Relaxed point defects in HgZnS2 (I-42d)

Each is one defect in a periodic cell, named by the atoms that it adds and removes. Nearby atoms may have rearranged, and its site needn't be the most stable one. Unless it was free, the lattice is the bulk crystal's, which may come from another functional.

One S vacancy (Hg12S23Zn12, charge +2), relaxed in r2SCAN:
47
Lattice="2.8419 -8.5256 -5.5711 2.8419 8.5256 -5.5711 8.5256 -2.8419 5.5711" pbc="T T T"
Hg 5.699 -2.864 -8.443
Zn 8.835 -0.368 -7.985
Hg 5.353 3.123 -7.985
S 4.223 -4.425 -6.981
S 4.254 1.184 -6.962
S 7.073 -1.284 -6.941
Zn 5.996 -5.311 -5.935
Hg 2.862 -2.749 -5.565
Zn 5.705 0.008 -5.561
Hg 8.552 -2.882 -5.49
Zn 11.372 0.009 -5.536
Hg 8.508 2.828 -5.497
Zn 5.664 5.684 -5.536
S 12.56 -4.29 -4.166
S 4.461 -1.393 -4.178
S 10.139 -1.405 -4.18
S 6.92 1.401 -4.177
S 4.466 4.225 -4.193
S 6.889 -4.307 -4.131
Hg 8.597 -5.714 -2.798
Zn 5.657 -2.818 -2.816
Zn 11.341 -2.827 -2.814
Hg 2.832 0.033 -2.832
Zn 5.714 2.821 -2.799
Hg 8.529 -0.006 -2.747
S 9.916 -9.713 -1.416
S 7.13 -7.266 -1.366
S 9.94 -4.056 -1.42
S 4.282 -4.041 -1.37
S 1.449 -1.622 -1.421
S 7.086 -1.631 -1.416
S 4.288 1.588 -1.413
S 9.962 1.63 -1.411
S 7.102 4.076 -1.401
Hg 11.018 5.396 -0.37
Zn 8.51 -2.847 -0.043
Hg 5.768 0.009 0.003
Hg 11.31 -0.004 0.03
Zn 8.511 2.819 -0.028
S 9.777 -7.067 1.354
S 7.295 -4.246 1.372
S 4.048 -1.361 1.351
S 9.726 -1.441 1.373
S 7.329 1.406 1.389
Zn 8.512 -5.68 2.735
Hg 5.646 -2.859 2.714
Zn 8.55 -0.025 2.766

One S vacancy (Hg12S23Zn12, charge -2), relaxed in r2SCAN:
47
Lattice="2.8419 -8.5256 -5.5711 2.8419 8.5256 -5.5711 8.5256 -2.8419 5.5711" pbc="T T T"
Hg 6.595 -0.009 -10.137
Hg 5.559 -2.734 -8.581
Zn 8.455 -0.283 -8.308
S 4.197 -4.306 -7.084
S 4.39 1.248 -7.133
S 7.029 -1.376 -6.854
Hg 2.966 2.728 -5.74
Zn 5.608 -5.417 -5.627
Zn 5.58 0.001 -5.611
Hg 8.394 2.882 -5.609
Hg 8.637 -2.865 -5.507
S 12.488 -4.162 -4.319
S 4.392 -1.395 -4.15
S 10.143 -1.363 -4.159
S 6.821 1.406 -4.163
S 4.405 4.256 -4.2
S 6.938 -4.198 -4.15
Hg 3.759 -5.689 -3.833
Zn 11.393 -2.84 -2.775
Hg 8.498 0.028 -2.786
Zn 5.585 2.841 -2.768
Zn 11.369 2.813 -2.792
Hg 8.468 -5.723 -2.72
Zn 5.623 -2.825 -2.739
Hg 2.665 -0.043 -2.744
S 6.956 -7.37 -1.458
S 4.177 -4.112 -1.472
S 9.882 -4.027 -1.406
S 7.044 -1.572 -1.368
S 9.925 1.603 -1.367
S 7.087 4.043 -1.446
S 10.069 -9.768 -1.253
S 1.334 -1.622 -1.349
S 4.105 1.666 -1.331
Zn 8.539 -8.5 -0.067
Zn 2.816 -2.88 -0.076
Zn 8.47 -2.825 0.02
Hg 5.551 0.02 0.042
Zn 8.476 2.833 0.006
Hg 11.245 -5.675 0.091
S 9.73 -1.368 1.349
S 9.696 -7.146 1.403
S 7.258 -4.308 1.369
S 4.109 -1.56 1.429
S 7.222 1.408 1.39
Zn 8.456 -0.015 2.807
Hg 5.884 -2.799 2.939

One S vacancy (Hg12S23Zn12, charge -1, atomic moments summing to 0.7 μB), relaxed in r2SCAN:
47
Lattice="2.8419 -8.5256 -5.5711 2.8419 8.5256 -5.5711 8.5256 -2.8419 5.5711" pbc="T T T"
Hg 5.552 -2.838 -8.517
Zn 8.532 -0.281 -8.284
S 4.388 1.289 -7.147
S 4.155 -4.375 -6.993
S 7.015 -1.315 -6.931
Hg 2.941 2.732 -5.723
Zn 5.637 -5.438 -5.63
Zn 5.588 0.048 -5.627
Hg 8.413 2.883 -5.59
Zn 5.639 5.615 -5.649
Hg 8.566 -2.852 -5.528
Hg 3.614 -8.396 -4.817
S 12.571 -4.178 -4.271
S 4.407 -1.374 -4.173
S 10.132 -1.39 -4.18
S 6.842 1.411 -4.166
S 4.408 4.238 -4.19
S 6.879 -4.225 -4.133
Hg 3.606 -5.852 -3.601
Zn 11.408 -2.831 -2.787
Hg 2.703 -0.021 -2.766
Hg 8.515 0.019 -2.789
Zn 5.612 2.839 -2.763
Zn 11.371 2.82 -2.779
Hg 8.497 -5.723 -2.742
Zn 5.604 -2.804 -2.738
S 4.172 -4.136 -1.499
S 6.991 -7.348 -1.446
S 9.894 -4.022 -1.425
S 7.047 -1.577 -1.378
S 9.934 1.609 -1.376
S 7.083 4.058 -1.417
S 10.043 -9.801 -1.265
S 1.354 -1.595 -1.33
S 4.129 1.657 -1.329
Zn 8.546 -8.512 -0.05
Zn 8.478 -2.824 0.002
Hg 5.613 0.039 0.038
Zn 8.523 2.862 0.002
Hg 11.219 -5.624 0.104
S 9.745 -7.163 1.428
S 7.272 -4.3 1.368
S 4.072 -1.517 1.377
S 9.73 -1.375 1.35
S 7.268 1.427 1.393
Zn 8.444 -0.045 2.811
Hg 5.836 -2.815 2.916

One Hg vacancy (Hg11S24Zn12, charge -2), relaxed in r2SCAN:
47
Lattice="2.8419 -8.5256 -5.5711 2.8419 8.5256 -5.5711 8.5256 -2.8419 5.5711" pbc="T T T"
Hg 5.568 -2.715 -8.505
S 4.315 -4.439 -6.988
S 7.1 -1.215 -6.998
S 4.265 1.227 -6.993
Hg 8.534 -2.826 -5.612
Zn 5.673 -0.006 -5.595
Zn 5.666 -5.739 -5.544
Hg 2.876 -2.88 -5.539
Hg 2.862 2.821 -5.55
S 4.415 -7.247 -4.358
S 12.641 -4.134 -4.331
S 6.917 -4.256 -4.197
S 4.439 -1.385 -4.153
S 10.144 -1.415 -4.191
S 6.914 1.416 -4.196
S 4.45 4.268 -4.165
Hg 2.948 -5.832 -2.975
Zn 5.65 -8.483 -2.879
Hg 8.532 -5.689 -2.773
Zn 11.413 -2.906 -2.846
Zn 5.668 -2.847 -2.798
Hg 8.547 0 -2.776
Zn 5.684 2.841 -2.8
Hg 2.698 -0.087 -2.607
S 7.089 -7.314 -1.407
S 4.232 -4.099 -1.438
S 9.962 -4.065 -1.388
S 7.1 -1.625 -1.393
S 4.271 1.605 -1.417
S 9.94 1.613 -1.38
S 7.12 4.058 -1.418
S 10.082 -9.788 -1.258
S 1.299 -1.583 -1.247
Zn 8.58 -8.546 -0.063
Zn 2.799 -2.842 -0.062
Hg 5.696 -5.643 -0.005
Zn 8.532 -2.848 0.015
Hg 5.638 -0.019 0.049
Zn 8.554 2.888 0.047
S 9.747 -7.116 1.408
S 7.307 -4.269 1.414
S 4.078 -1.491 1.411
S 9.752 -1.419 1.407
S 7.304 1.408 1.388
Zn 8.591 -5.661 2.844
Zn 8.488 -0.022 2.849
Hg 5.811 -2.733 2.945

One interstitial S atom (Hg12S25Zn12, charge -2), loosely relaxed in r2SCAN:
49
Lattice="2.8419 -8.5256 -5.5711 2.8419 8.5256 -5.5711 8.5256 -2.8419 5.5711" pbc="T T T"
Hg 5.902 -2.803 -8.253
Zn 8.539 -0.089 -8.337
S 4.248 1.29 -7.002
S 7.131 -1.263 -6.875
S 4.04 -4.621 -6.514
Hg 8.661 -3.011 -5.572
Zn 5.589 -0.015 -5.609
Zn 5.7 -5.719 -5.471
Hg 8.356 2.828 -5.542
Hg 3.139 2.885 -5.531
S 6.934 -4.243 -4.171
S 12.543 -3.957 -4.161
S 4.4 -1.379 -4.177
S 10.041 -1.354 -4.233
S 6.853 1.318 -4.217
S 4.492 -7.211 -4.132
S 4.997 4.31 -4.149
Hg 2.845 -5.65 -2.993
Zn 5.685 -2.794 -2.869
Zn 11.253 -2.7 -2.809
Hg 2.745 0.044 -2.774
Hg 8.442 -5.757 -2.75
Hg 8.453 -0.031 -2.743
Zn 5.837 2.793 -2.73
Hg 8.506 5.643 -2.705
S 9.872 1.636 -1.63
S 9.906 -9.697 -1.482
S 4.286 -4.072 -1.547
S 9.858 -4.02 -1.462
S 7.019 -7.324 -1.357
S 1.379 -1.658 -1.396
S 7.002 -1.591 -1.395
S 4.215 1.672 -1.438
S 7.253 3.941 -1.295
Hg 11.299 -5.546 -0.073
Zn 8.382 -2.899 -0.051
Zn 2.968 -2.803 -0.113
Zn 8.515 -8.537 -0.04
Hg 5.611 0.118 0.056
Zn 8.819 2.751 0.179
S 9.688 -7.078 1.345
S 7.168 -4.306 1.309
S 9.588 -1.658 1.387
S 4.117 -1.414 1.374
S 7.192 1.448 1.421
S 10.304 1.407 1.528
Zn 8.459 -5.663 2.702
Zn 8.692 0.072 2.737
Hg 8.477 -2.778 5.495

One interstitial S atom (Hg12S25Zn12, charge -1, atomic moments summing to 0.7 μB), relaxed in r2SCAN:
49
Lattice="2.8419 -8.5256 -5.5711 2.8419 8.5256 -5.5711 8.5256 -2.8419 5.5711" pbc="T T T"
Hg 6.024 -2.615 -8.194
S 4.249 1.293 -6.937
S 7.275 -1.129 -6.832
S 3.761 -4.826 -6.53
Zn 5.652 -5.711 -5.584
Zn 5.657 0.042 -5.578
Hg 8.417 2.804 -5.615
Hg 8.747 -2.966 -5.549
Hg 3.085 2.978 -5.431
S 6.903 -4.237 -4.3
S 4.915 4.378 -4.254
S 4.49 -7.174 -4.154
S 4.41 -1.383 -4.241
S 10.081 -1.329 -4.159
S 6.921 1.373 -4.159
S 12.615 -4.012 -4.137
S 1.835 4.141 -3.425
Hg 2.811 -5.69 -2.907
Hg 8.457 -5.681 -2.851
Zn 5.686 -2.82 -2.932
Hg 2.701 0.073 -2.929
Zn 5.775 -8.537 -2.819
Zn 11.322 -2.716 -2.782
Zn 11.318 2.843 -2.792
Zn 5.787 2.875 -2.785
Hg 8.358 5.541 -2.799
Hg 8.522 0.04 -2.656
S 4.319 -4.082 -1.566
S 9.767 -9.868 -1.452
S 9.861 -4.029 -1.491
S 1.427 -1.602 -1.453
S 7.011 -1.619 -1.453
S 4.158 1.699 -1.548
S 7.115 -7.28 -1.405
S 9.991 1.614 -1.347
S 7.221 3.888 -1.275
Zn 3.016 -2.756 -0.192
Hg 5.581 0.135 -0.152
Hg 11.3 -5.551 -0.098
Zn 8.347 -2.95 -0.077
Zn 8.525 -8.524 -0.017
Zn 8.83 2.69 0.379
S 9.562 -1.56 1.235
S 4.143 -1.376 1.312
S 9.695 -7.076 1.38
S 7.191 -4.352 1.357
S 7.163 1.372 1.369
Zn 8.342 -0.176 2.696
Hg 8.53 -2.795 5.494

One interstitial Hg atom (Hg13S24Zn12, charge +2), relaxed in r2SCAN:
49
Lattice="2.8419 -8.5256 -5.5711 2.8419 8.5256 -5.5711 8.5256 -2.8419 5.5711" pbc="T T T"
Zn 8.533 -0.01 -8.349
Hg 5.426 -2.734 -8.196
S 4.439 1.046 -7.212
S 7.139 -1.306 -7.005
S 4.203 -4.494 -6.921
Hg 4.25 2.793 -5.679
Zn 5.693 -5.678 -5.575
Hg 14.176 -2.833 -5.551
Zn 5.729 -0.14 -5.617
Hg 8.485 2.834 -5.574
Hg 8.46 -2.872 -5.484
Zn 11.286 0.021 -5.528
S 4.506 -7.154 -4.23
S 12.524 -4.205 -4.176
S 4.45 -1.473 -4.219
S 6.779 1.455 -4.232
S 6.86 -4.274 -4.137
S 10.061 -1.391 -4.146
S 4.497 4.466 -4.061
Hg 3.034 -5.55 -3.056
Hg 8.304 -0.072 -2.953
Zn 11.199 -2.856 -2.792
Zn 5.652 -2.848 -2.757
Hg 8.441 -5.685 -2.726
Hg 3.039 -0.068 -2.695
Zn 5.709 2.911 -2.723
S 9.713 1.807 -1.558
S 7.051 -7.305 -1.362
S 9.869 -4.057 -1.353
S 4.219 -4.044 -1.367
S 1.421 -1.557 -1.386
S 7.044 -1.605 -1.357
S 4.276 1.676 -1.402
S 7.057 4.164 -1.369
S 9.849 -9.756 -1.294
Hg 11.282 -5.679 0.002
Zn 8.38 -2.93 0.022
Zn 2.889 -2.704 0.005
Hg 5.69 0.091 0.043
Hg 9.893 0.086 0.013
Zn 8.395 2.975 0.042
S 9.702 -7.107 1.423
S 7.209 -4.313 1.438
S 4.116 -1.352 1.396
S 7.291 1.464 1.453
S 9.574 -1.598 1.597
Zn 8.592 -5.619 2.782
Hg 5.668 -2.804 2.797
Zn 8.377 -0.003 2.925

One interstitial Zn atom (Hg12S24Zn13, charge +2), relaxed in r2SCAN:
49
Lattice="2.8419 -8.5256 -5.5711 2.8419 8.5256 -5.5711 8.5256 -2.8419 5.5711" pbc="T T T"
Hg 5.653 -2.786 -8.294
Zn 8.526 -0.005 -8.349
S 4.32 1.208 -7.025
S 4.277 -4.428 -6.937
S 7.126 -1.209 -6.947
Zn 5.683 -5.642 -5.55
Hg 8.544 -2.846 -5.611
Zn 5.692 -0.001 -5.594
Hg 2.858 -8.468 -5.503
Hg 2.846 -2.878 -5.497
Hg 3.178 2.787 -5.497
S 4.511 -7.091 -4.172
S 6.934 -4.219 -4.179
S 12.619 -4.228 -4.166
S 10.188 -1.456 -4.21
S 4.47 -1.396 -4.186
S 6.868 1.48 -4.22
S 4.488 4.348 -4.109
Hg 8.553 0.04 -3.151
Hg 2.935 -5.65 -2.79
Zn 5.691 -2.806 -2.816
Zn 11.373 -2.847 -2.779
Zn 5.717 2.89 -2.773
Hg 8.365 -5.547 -2.588
Hg 2.965 -0.142 -2.603
S 9.968 -9.746 -1.376
S 7.116 -7.328 -1.38
S 9.993 -4.088 -1.378
S 4.307 -4.008 -1.393
S 1.379 -1.618 -1.366
S 4.237 1.69 -1.428
S 7.138 4.093 -1.408
S 7.169 -1.523 -1.331
S 9.927 1.541 -1.325
Zn 8.55 0.011 -0.117
Zn 8.566 -8.523 0
Hg 5.696 -5.659 -0.03
Zn 8.541 -2.951 0.017
Zn 2.849 -2.836 -0.012
Zn 8.549 2.965 0.003
Hg 5.429 0.077 0.082
S 9.76 -7.13 1.427
S 7.302 -4.305 1.415
S 4.057 -1.462 1.438
S 9.759 -1.383 1.361
S 7.33 1.407 1.359
Zn 8.555 -5.703 2.773
Hg 5.752 -2.828 2.803
Zn 8.545 0.017 2.881

S in place of one Hg atom (Hg11S25Zn12, charge +2), loosely relaxed in r2SCAN:
48
Lattice="2.8419 -8.5256 -5.5711 2.8419 8.5256 -5.5711 8.5256 -2.8419 5.5711" pbc="T T T"
Zn 8.569 -0.223 -8.277
Hg 5.888 -2.96 -8.226
Hg 5.344 3.067 -8.143
S 4.207 -4.407 -7.014
S 7.099 -1.256 -6.868
S 4.254 1.218 -6.922
Zn 5.737 -5.566 -5.788
Hg 2.846 -2.736 -5.577
Hg 8.534 -2.951 -5.457
Zn 5.683 0.015 -5.516
Hg 8.507 2.843 -5.507
S 2.861 8.428 -5.523
S 4.076 -7.531 -4.381
S 12.879 -4.121 -4.294
S 6.808 -4.341 -4.174
S 10.13 -1.403 -4.219
S 6.925 1.41 -4.151
S 4.493 4.218 -4.2
S 4.42 -1.389 -4.149
Hg 8.529 -5.72 -2.807
Zn 5.655 -2.831 -2.814
Zn 11.382 -2.718 -2.817
Hg 8.525 -0.022 -2.755
Zn 5.717 2.827 -2.774
Hg 2.808 0.013 -2.732
S 6.999 -7.259 -1.479
S 9.982 -4.05 -1.516
S 9.881 -9.599 -1.4
S 4.262 -4.103 -1.433
S 7.092 -1.641 -1.414
S 4.283 1.593 -1.386
S 9.998 1.597 -1.415
S 7.127 4.11 -1.417
S 1.454 -1.681 -1.31
Zn 8.423 -8.449 -0.057
Zn 8.538 -2.877 -0.072
Zn 8.587 2.876 -0.13
Zn 2.934 -2.886 0.044
Hg 5.791 0.03 0.029
Hg 11.29 -0.018 0.108
S 9.713 -7.028 1.31
S 7.299 -4.239 1.375
S 9.709 -1.474 1.403
S 4.126 -1.413 1.368
S 7.395 1.526 1.354
Zn 8.501 0.009 2.736
Zn 8.5 -5.651 2.76
Hg 5.773 -2.784 2.84

S in place of one Hg atom (Hg11S25Zn12, charge +1, atomic moments summing to 0.7 μB), relaxed in r2SCAN:
48
Lattice="2.8419 -8.5256 -5.5711 2.8419 8.5256 -5.5711 8.5256 -2.8419 5.5711" pbc="T T T"
S 5.568 -0.108 -10.728
Zn 8.491 -0.193 -8.368
Hg 5.441 2.986 -8.26
Hg 5.874 -2.975 -8.201
S 4.19 -4.426 -6.987
S 7.144 -1.289 -6.851
S 4.242 1.246 -6.886
Zn 5.844 -5.462 -5.845
Zn 5.701 0.007 -5.554
Hg 8.534 2.822 -5.579
Hg 2.842 -2.741 -5.498
Hg 2.801 2.876 -5.46
Hg 8.601 -2.924 -5.425
S 6.862 -4.328 -4.163
S 4.45 -1.369 -4.164
S 10.172 -1.383 -4.188
S 6.942 1.414 -4.179
S 4.52 4.264 -4.205
S 4.008 -7.471 -4.108
S 12.759 -4.184 -4.056
Hg 8.545 -5.753 -2.763
Zn 5.657 -2.823 -2.824
Zn 5.737 2.836 -2.804
Zn 11.348 -2.73 -2.726
Hg 2.751 0.003 -2.707
Hg 8.536 0.012 -2.743
S 9.905 -9.646 -1.495
S 7.001 -7.317 -1.511
S 4.28 -4.125 -1.465
S 9.943 -4.064 -1.45
S 1.465 -1.709 -1.472
S 7.086 -1.614 -1.419
S 4.288 1.608 -1.427
S 10.011 1.637 -1.421
S 7.14 4.12 -1.43
Zn 8.474 -8.516 -0.137
Zn 2.88 -2.855 -0.092
Zn 8.51 -2.851 -0.051
Zn 8.582 2.886 -0.127
Hg 5.747 0.033 0.049
S 9.703 -7.095 1.263
S 7.286 -4.263 1.339
S 4.075 -1.426 1.306
S 7.385 1.531 1.332
S 9.726 -1.436 1.368
Zn 8.544 -5.663 2.703
Zn 8.5 0.006 2.712
Hg 5.758 -2.778 2.772

S in place of one Zn atom (Hg12S25Zn11, charge +4), loosely relaxed in r2SCAN:
48
Lattice="2.8419 -8.5256 -5.5711 2.8419 8.5256 -5.5711 8.5256 -2.8419 5.5711" pbc="T T T"
Hg 5.569 -2.932 -8.395
S 4.275 -4.518 -6.938
S 4.467 1.091 -6.773
S 6.967 -1.15 -6.723
Zn 5.701 -5.74 -5.553
S 5.664 -0.007 -5.563
Zn 11.405 -0.047 -5.567
Hg 8.798 -3.17 -5.306
S 4.529 -1.261 -4.403
S 6.797 1.236 -4.418
S 4.415 -7.143 -4.186
S 6.886 -4.28 -4.171
S 12.636 -4.312 -4.224
S 4.495 4.307 -4.158
S 10.257 -1.495 -4.134
Hg 3.091 -5.421 -3.035
Hg 8.514 -5.767 -2.82
Zn 11.423 -3.021 -2.777
Zn 5.807 -2.757 -2.826
Zn 5.548 2.811 -2.765
Zn 5.64 -8.423 -2.73
Hg 8.741 -0.236 -2.579
Hg 2.646 0.174 -2.603
S 9.94 1.64 -1.471
S 7.115 3.983 -1.502
S 9.947 -9.749 -1.412
S 9.887 -4.045 -1.412
S 4.28 -3.905 -1.441
S 1.418 -1.636 -1.431
S 7.059 -1.541 -1.355
S 4.278 1.557 -1.355
S 7.104 -7.335 -1.338
Hg 11.106 -5.883 -0.301
Hg 5.916 -5.432 -0.298
Zn 2.834 -2.768 0.003
Zn 8.479 -2.826 -0.009
Zn 8.505 2.809 -0.049
Hg 5.628 -0.028 0.201
Hg 11.192 0.288 0.245
S 9.75 -1.406 1.333
S 9.717 -7.127 1.418
S 7.274 -4.209 1.409
S 7.321 1.416 1.39
S 3.951 -1.404 1.501
Zn 8.519 -5.639 2.732
Hg 5.657 -2.792 2.797
Zn 8.519 -0.027 2.768
Hg 8.496 -2.851 5.501

S in place of one Zn atom (Hg12S25Zn11, charge +2), loosely relaxed in r2SCAN:
48
Lattice="2.8419 -8.5256 -5.5711 2.8419 8.5256 -5.5711 8.5256 -2.8419 5.5711" pbc="T T T"
Hg 5.774 -2.791 -8.319
S 4.314 -4.473 -6.977
S 7.352 -1.403 -7.01
S 4.203 1.351 -6.937
Hg 8.684 -3.004 -5.581
Zn 5.66 -5.679 -5.5
Hg 14.136 -2.866 -5.516
S 5.594 -0.016 -5.356
S 4.449 -7.159 -4.168
S 6.903 -4.222 -4.181
S 10.229 -1.491 -4.209
S 6.697 1.239 -4.244
S 4.48 4.255 -4.214
S 12.603 -4.328 -4.136
S 4.402 -1.215 -4.135
Hg 2.876 -5.682 -2.895
Zn 5.71 -8.573 -2.812
Hg 8.508 -5.669 -2.807
Zn 11.434 -2.876 -2.755
Zn 5.752 -2.78 -2.801
Zn 5.544 2.842 -2.765
Hg 8.495 5.706 -2.746
Hg 8.779 -0.238 -2.612
Hg 2.595 0.212 -2.495
S 4.232 -3.997 -1.492
S 7.153 3.934 -1.492
S 9.944 -9.762 -1.389
S 7.116 -7.334 -1.415
S 9.907 -4.01 -1.396
S 1.369 -1.649 -1.382
S 7.089 -1.57 -1.38
S 9.934 1.639 -1.449
S 4.256 1.627 -1.309
Hg 11.231 -5.793 -0.295
Hg 5.865 -5.486 -0.344
Zn 8.547 -8.524 -0.002
Zn 2.845 -2.838 -0.017
Zn 8.479 -2.848 0.031
Zn 8.536 2.817 -0.008
Hg 5.707 0.014 0.131
Hg 11.292 0.094 0.07
S 9.771 -7.091 1.37
S 7.252 -4.267 1.386
S 4.082 -1.446 1.36
S 9.711 -1.395 1.375
S 7.317 1.446 1.424
Zn 8.525 -5.671 2.725
Zn 8.515 -0.001 2.806

S in place of one Zn atom (Hg12S25Zn11, charge +3, atomic moments summing to 0.7 μB), loosely relaxed in r2SCAN:
48
Lattice="2.8419 -8.5256 -5.5711 2.8419 8.5256 -5.5711 8.5256 -2.8419 5.5711" pbc="T T T"
Hg 5.681 -2.858 -8.324
S 7.298 -1.4 -7.063
S 4.268 -4.479 -6.955
S 4.334 1.135 -6.694
Hg 8.651 -2.974 -5.574
Zn 5.679 -5.672 -5.533
Zn 11.401 -0.038 -5.549
S 5.543 0.056 -5.426
S 6.699 1.273 -4.295
S 4.461 -7.163 -4.196
S 12.624 -4.331 -4.187
S 6.901 -4.219 -4.187
S 10.253 -1.521 -4.163
S 4.364 -1.237 -4.213
S 4.492 4.288 -4.202
Hg 3.072 -5.528 -3.008
Zn 5.732 -8.523 -2.808
Hg 8.505 -5.68 -2.834
Zn 11.391 -3.019 -2.774
Zn 5.758 -2.746 -2.842
Zn 5.558 2.83 -2.779
Hg 8.502 5.697 -2.78
Hg 8.792 -0.27 -2.59
Hg 2.638 0.17 -2.583
S 4.278 -3.958 -1.452
S 7.128 3.969 -1.488
S 9.932 -9.766 -1.395
S 7.135 -7.344 -1.382
S 9.889 -4.047 -1.372
S 1.394 -1.637 -1.4
S 7.078 -1.57 -1.374
S 9.925 1.628 -1.447
S 4.243 1.622 -1.345
Hg 5.933 -5.467 -0.33
Hg 11.185 -5.821 -0.205
Zn 2.846 -2.794 -0.016
Zn 8.474 -2.835 0.027
Zn 8.503 2.817 -0.017
Hg 11.307 5.671 -0.013
Hg 5.695 0.044 0.082
Hg 11.203 0.219 0.237
S 9.744 -7.141 1.438
S 7.277 -4.26 1.407
S 4.078 -1.42 1.376
S 9.697 -1.393 1.382
S 7.302 1.442 1.414
Zn 8.522 -5.674 2.76
Zn 8.479 0.004 2.808

S in place of one Zn atom (Hg12S25Zn11, charge +1, atomic moments summing to 0.7 μB), relaxed in r2SCAN:
48
Lattice="2.8419 -8.5256 -5.5711 2.8419 8.5256 -5.5711 8.5256 -2.8419 5.5711" pbc="T T T"
Hg 5.813 -2.836 -8.258
S 7.321 -1.28 -7.083
S 4.266 -4.466 -7.002
S 4.139 1.022 -6.723
Zn 5.693 -5.673 -5.597
Hg 8.642 -2.79 -5.597
Zn 11.354 -0.054 -5.566
Hg 14.1 -2.853 -5.511
S 5.167 -0.272 -5.526
Hg 2.781 2.993 -5.359
S 6.876 -4.178 -4.266
S 4.513 -7.171 -4.224
S 4.547 4.261 -4.184
S 12.633 -4.336 -4.111
S 10.215 -1.455 -4.094
S 4.079 -1.421 -4.146
S 7.002 1.498 -4.144
Hg 3.145 -5.512 -3.013
Hg 8.395 -5.682 -2.894
Hg 8.573 0.06 -2.856
Zn 5.828 -8.565 -2.847
Zn 11.327 -2.996 -2.771
Zn 5.723 -2.801 -2.82
Zn 5.793 2.875 -2.783
Hg 2.63 0.229 -2.539
S 7.138 -1.579 -1.476
S 9.951 -9.748 -1.388
S 7.142 -7.307 -1.391
S 9.843 -4.125 -1.42
S 4.321 -4.007 -1.406
S 9.991 1.614 -1.379
S 4.314 1.674 -1.406
S 7.186 4.064 -1.357
S 1.407 -1.603 -1.341
Hg 11.126 -5.886 -0.18
Hg 5.757 0.01 -0.052
Hg 5.733 -5.689 0.026
Zn 2.871 -2.819 -0.01
Zn 8.489 -2.831 -0.044
Zn 8.573 2.819 0.016
S 4.178 -1.429 1.312
S 7.351 -4.255 1.387
S 9.686 -1.392 1.365
S 7.276 1.454 1.385
S 9.717 -7.197 1.483
Zn 8.541 -5.651 2.815
Hg 5.708 -2.868 2.775
Zn 8.468 0.024 2.766

Hg in place of one S atom (Hg13S23Zn12, charge -2), relaxed in r2SCAN:
48
Lattice="2.8419 -8.5256 -5.5711 2.8419 8.5256 -5.5711 8.5256 -2.8419 5.5711" pbc="T T T"
Hg 5.5 0.394 -10.633
Hg 5.653 -2.777 -8.56
Hg 6.595 1.861 -8.136
Zn 8.534 -0.038 -7.956
S 4.232 -4.364 -7.047
S 4.165 1.128 -6.952
S 7.049 -1.409 -6.866
Zn 5.989 -5.381 -6.005
Zn 5.594 -0.052 -5.581
Hg 8.649 -2.906 -5.496
Hg 5.311 -7.504 -4.859
S 7.012 1.381 -4.356
S 4.431 4.291 -4.314
S 12.357 -4.376 -4.178
S 6.899 -4.244 -4.195
S 4.395 -1.412 -4.151
S 10.175 -1.447 -4.131
Zn 5.83 2.899 -3.099
Hg 8.461 -5.764 -2.805
Zn 5.629 -2.814 -2.78
Hg 8.482 -0.021 -2.798
Zn 11.272 -2.961 -2.695
Hg 2.705 0.001 -2.698
S 4.429 1.711 -1.762
S 9.867 -9.645 -1.486
S 9.931 1.611 -1.463
S 7.107 4.068 -1.517
S 4.194 -4.003 -1.446
S 1.284 -1.566 -1.395
S 7.041 -1.581 -1.381
S 9.841 -4.161 -1.329
S 7.188 -7.295 -1.201
Hg 5.696 -5.481 -0.106
Zn 2.776 -2.771 -0.13
Hg 11.36 -0.042 -0.095
Zn 8.458 2.786 -0.116
Zn 8.481 -2.817 -0.005
Hg 5.481 0.037 0.021
Zn 8.663 -8.494 0.133
Hg 11.268 -5.783 0.182
S 7.214 1.41 1.3
S 7.336 -4.273 1.406
S 9.703 -1.374 1.358
S 3.916 -1.449 1.487
S 9.928 -7.299 1.609
Zn 8.636 -5.761 2.723
Zn 8.48 0.043 2.74
Hg 5.757 -2.799 2.783

Hg in place of one S atom (Hg13S23Zn12, charge -4), loosely relaxed in r2SCAN:
48
Lattice="2.8419 -8.5256 -5.5711 2.8419 8.5256 -5.5711 8.5256 -2.8419 5.5711" pbc="T T T"
Hg 5.697 -2.752 -8.593
Hg 6.609 1.871 -8.116
Zn 8.403 -0.044 -7.662
S 4.152 -4.303 -7.099
S 4.099 1.07 -6.947
S 6.866 -1.428 -6.646
Zn 5.848 -5.295 -5.971
Hg 8.696 -2.963 -5.594
Zn 5.454 -0.025 -5.455
Hg 3.221 -7.797 -5.237
Hg 6.02 -7.512 -4.54
S 4.403 4.328 -4.45
S 12.575 -4.217 -4.314
S 6.907 1.433 -4.271
S 6.889 -4.204 -4.222
S 10.204 -1.485 -4.164
S 4.299 -1.433 -4.065
S 6.321 6.736 -3.475
Hg 8.332 -6.082 -3.036
Zn 5.781 3.068 -3.038
Hg 8.539 0.035 -2.861
Zn 11.305 -3.063 -2.764
Zn 5.675 -2.811 -2.773
Hg 2.694 0.113 -2.656
S 4.219 1.99 -1.832
S 7.338 -1.741 -1.581
S 9.921 -9.601 -1.467
S 9.825 -4.322 -1.483
S 9.93 1.63 -1.458
S 7.23 4.062 -1.498
S 4.211 -3.973 -1.407
S 1.273 -1.51 -1.375
S 7.168 -7.283 -1.032
Hg 4.991 -0.667 -0.515
Zn 8.601 -2.927 -0.094
Zn 2.88 -2.574 -0.091
Hg 11.352 -0.055 -0.087
Hg 5.647 -5.456 -0.012
Zn 8.504 2.804 0.006
Hg 11.204 -5.758 0.124
Zn 8.716 -8.515 0.192
S 7.187 1.293 1.125
S 9.668 -1.399 1.31
S 7.346 -4.214 1.429
S 9.944 -7.265 1.671
Hg 5.769 -2.577 2.619
Zn 8.423 0.102 2.643
Zn 8.625 -5.729 2.779
